Relaxed surfaces of Ba4Bi3O10 (I4/mmm)

Miller indices refer to the conventional cell with roughly a = 4.4 Å, c = 31.3 Å. A slab's termination, or an adsorbate's site, needn't be the most stable one. Unless it was free, the lattice is the bulk crystal's, which may come from another functional.

A (110) slab (16 Ba, 12 Bi and 40 O atoms), relaxed in r2SCAN with the first 28 atoms held:
68
Lattice="6.1845 0 0 -3.0923 15.4547 0 0 0 28.169" pbc="T T F"
Bi 3.092 0 12.538
Ba 0 2.144 12.538
O 3.092 2.184 12.538
Bi 3.092 4.412 12.538
Ba 0 6.306 12.538
O 3.092 6.609 12.538
O 0 8.846 12.538
Ba 3.092 9.149 12.538
Bi 0 11.043 12.538
O 0 13.271 12.538
Ba 3.092 13.311 12.538
O 1.546 0 14.085
O 4.638 0 14.085
O 1.546 4.371 14.085
O 4.638 4.371 14.085
O -1.546 11.084 14.085
O 1.546 11.084 14.085
Bi 0 0 15.631
Ba 3.092 2.144 15.631
O 0 2.184 15.631
Bi 0 4.412 15.631
Ba 3.092 6.306 15.631
O 0 6.609 15.631
O 3.092 8.846 15.631
Ba 0 9.149 15.631
Bi 3.092 11.043 15.631
Ba 0 13.311 15.631
O 3.092 13.271 15.631
O 1.86 0 8.515
O 3.886 4.426 8.492
O 0.794 11.029 8.492
Bi -0.406 4.465 9.295
Bi 2.686 10.989 9.295
Bi 0.101 0 9.542
O -0.186 2.06 9.565
Ba 2.979 2.204 9.566
Ba 2.72 6.366 9.6
Ba -0.373 9.089 9.6
Ba -0.114 13.251 9.566
O 2.907 13.395 9.565
O -0.209 6.566 9.786
O 2.883 8.888 9.786
O 4.374 0 10.774
O 1.656 4.325 11.043
O -1.437 11.129 11.043
O 4.827 4.243 11.233
O 1.734 11.211 11.233
O 1.178 0 11.337
O 4.27 0 16.832
O 1.734 4.243 16.936
O -1.358 11.211 16.936
O 4.748 4.325 17.126
O 1.656 11.129 17.126
O 1.282 0 17.395
O 2.883 6.566 18.383
O -0.209 8.888 18.383
Bi 3.193 0 18.627
O 2.907 2.06 18.604
Ba -0.114 2.204 18.603
Ba -0.373 6.366 18.569
Ba 2.72 9.089 18.569
Ba 2.979 13.251 18.603
O -0.186 13.395 18.604
Bi 2.686 4.465 18.874
Bi -0.406 10.989 18.874
O 4.952 0 19.654
O 0.794 4.426 19.677
O 3.886 11.029 19.677

A (103) slab (12 Ba, 9 Bi and 30 O atoms), relaxed in r2SCAN with the first 18 atoms held:
51
Lattice="4.3731 0 0 -2.1866 16.7892 0 0 0 28.4866" pbc="T T F"
O 2.187 14.226 12.231
O 0 9.349 12.536
Bi 2.187 9.311 12.52
O 0 4.375 12.8
Ba 0 16.2 13.068
O 2.187 11.362 13.39
Ba 0 6.713 13.792
O 0 1.461 13.938
O 0 13.372 14.243
Bi 2.187 13.372 14.243
O 2.187 8.494 14.548
Ba 2.187 3.242 14.694
O 2.187 15.382 15.096
Ba 0 10.544 15.418
O 2.187 5.58 15.687
Bi 0 0.644 15.967
O 2.187 0.606 15.951
O 2.187 12.518 16.256
Bi 0 4.185 8.096
O 2.187 3.673 8.356
O 0 5.877 9.315
Ba 2.187 1.131 9.559
O 0 2.956 9.884
O 2.187 12.818 9.864
Ba 0 8.37 9.958
Bi 2.187 14.837 10.097
O 2.187 9.737 10.482
O 0 15.182 10.556
Ba 2.187 4.956 10.768
O 0 0.474 11.117
Ba 0 12.324 11.315
O 2.187 7.246 11.916
Bi 0 2.37 12.007
O 2.187 2.364 11.99
Bi 2.187 7.643 16.538
O 0 7.661 16.491
O 0 2.704 16.551
O 2.187 9.736 17.097
Ba 0 14.289 17.321
Ba 0 5.052 17.697
O 0 0.17 18.013
O 0 11.511 17.963
Bi 2.187 11.616 18.3
Ba 2.187 1.596 18.531
O 2.187 7.025 18.597
O 2.187 13.576 18.774
O 2.187 4.072 19.137
Ba 0 8.927 19.298
O 2.187 10.334 19.87
O 0 6.181 20.121
Bi 2.187 5.742 20.382

A (001) slab (4 Ba, 3 Bi and 10 O atoms), relaxed in r2SCAN with the first 7 atoms held:
17
Lattice="4.3731 0 0 0 4.3731 0 0 0 29.0675" pbc="T T F"
Ba 2.187 2.187 12.228
O 0 0 12.267
Bi 0 0 14.495
O 2.187 0 14.454
O 0 2.187 14.454
Ba 2.187 2.187 16.39
O 0 0 16.693
O 0 0 7.874
Ba 2.187 2.187 8.152
Bi 0 0 10.017
O 2.187 0 10.03
O 0 2.187 10.03
O 2.187 2.187 18.923
Ba 0 0 19.289
O 2.187 0 20.967
O 0 2.187 20.967
Bi 2.187 2.187 21.032
